Relaxed surfaces of TiZn3Ir4 (Im-3m)

Miller indices refer to the conventional cell with roughly a = 6.0 Å. A slab's termination, or an adsorbate's site, needn't be the most stable one. Unless it was free, the lattice is the bulk crystal's, which may come from another functional.

A (110) slab (8 Ir, 2 Ti and 6 Zn atoms), relaxed in RPBE with the first 8 atoms held:
16
Lattice="5.313 0 0 -1.771 5.0091 0 0 0 21.207" pbc="T T F"
Ir 0.885 1.252 9.519
Zn 3.542 1.252 9.519
Zn 0 3.757 9.519
Ir 2.656 3.757 9.519
Ti 0 0 11.688
Ir 2.656 0 11.688
Ir -0.885 2.505 11.688
Zn 1.771 2.505 11.688
Zn 0 0 7.104
Ir 2.656 0 7.438
Ir -0.885 2.505 7.438
Ti 1.771 2.505 7.378
Ir 0.83 1.174 13.729
Ir 2.712 3.836 13.729
Zn 3.484 1.293 13.984
Zn 0.058 3.716 13.984

A (110) slab (8 Ir, 2 Ti and 6 Zn atoms), relaxed in RPBE with the first 8 atoms held:
16
Lattice="5.313 0 0 -1.771 5.0091 0 0 0 21.207" pbc="T T F"
Zn 0 0 5.854
Ti 1.771 2.505 6.128
Ir 2.656 0 6.188
Ir -0.885 2.505 6.188
Ir 0.885 1.252 8.269
Zn 3.542 1.252 8.269
Zn 0 3.757 8.269
Ir 2.656 3.757 8.269
Ir 2.656 0 10.431
Ir -0.885 2.505 10.431
Zn 1.771 2.505 10.354
Ti 0 0 10.556
Ir 0.938 1.326 12.477
Ir 2.604 3.683 12.477
Zn 3.62 1.197 12.742
Zn -0.078 3.812 12.742

A (110) slab (8 Ir, 2 Ti and 6 Zn atoms), relaxed in RPBE with the first 8 atoms held:
16
Lattice="5.313 0 0 -1.771 5.0091 0 0 0 21.207" pbc="T T F"
Zn 3.484 1.293 5.973
Zn 0.058 3.716 5.973
Ir 0.83 1.174 6.228
Ir 2.712 3.836 6.228
Ti 0 0 8.269
Ir 2.656 0 8.269
Ir -0.885 2.505 8.269
Zn 1.771 2.505 8.269
Zn 3.537 1.256 10.39
Zn 0.005 3.754 10.39
Ir 0.878 1.242 10.489
Ir 2.664 3.767 10.489
Ir 2.656 0 12.497
Ir -0.885 2.505 12.497
Ti 1.771 2.505 12.599
Zn 0 0 12.871

A (110) slab with C added as an adsorbate (1 C, 8 Ir, 2 Ti and 6 Zn atoms), relaxed in RPBE with the first 8 atoms held:
17
Lattice="5.313 0 0 -1.771 5.0091 0 0 0 21.207" pbc="T T F"
Zn 3.484 1.293 5.973
Zn 0.058 3.716 5.973
Ir 0.83 1.174 6.228
Ir 2.712 3.836 6.228
Ti 0 0 8.269
Ir 2.656 0 8.269
Ir -0.885 2.505 8.269
Zn 1.771 2.505 8.269
Zn 3.576 1.228 10.379
Zn 0.032 3.734 10.37
Ir 0.923 1.229 10.55
Ir 2.691 3.729 10.55
Ir -0.819 2.436 12.608
Ti 1.787 2.493 12.607
Ir 0.972 4.969 12.608
Zn -1.627 4.908 12.848
C 3.616 1.2 13.716

A (110) slab with C added as an adsorbate (1 C, 8 Ir, 2 Ti and 6 Zn atoms), relaxed in RPBE with the first 8 atoms held:
17
Lattice="5.313 0 0 -1.771 5.0091 0 0 0 21.207" pbc="T T F"
Zn 0 0 5.854
Ti 1.771 2.505 6.128
Ir 2.656 0 6.188
Ir -0.885 2.505 6.188
Ir 0.885 1.252 8.269
Zn 3.542 1.252 8.269
Zn 0 3.757 8.269
Ir 2.656 3.757 8.269
Zn 1.771 2.505 10.339
Ti 0.001 0 10.439
Ir 2.657 0 10.499
Ir -0.885 2.505 10.5
Ir 0.93 1.315 12.587
Ir 2.614 3.696 12.587
Zn 3.537 1.257 12.764
Zn 0.006 3.754 12.765
C 0 0.002 13.533
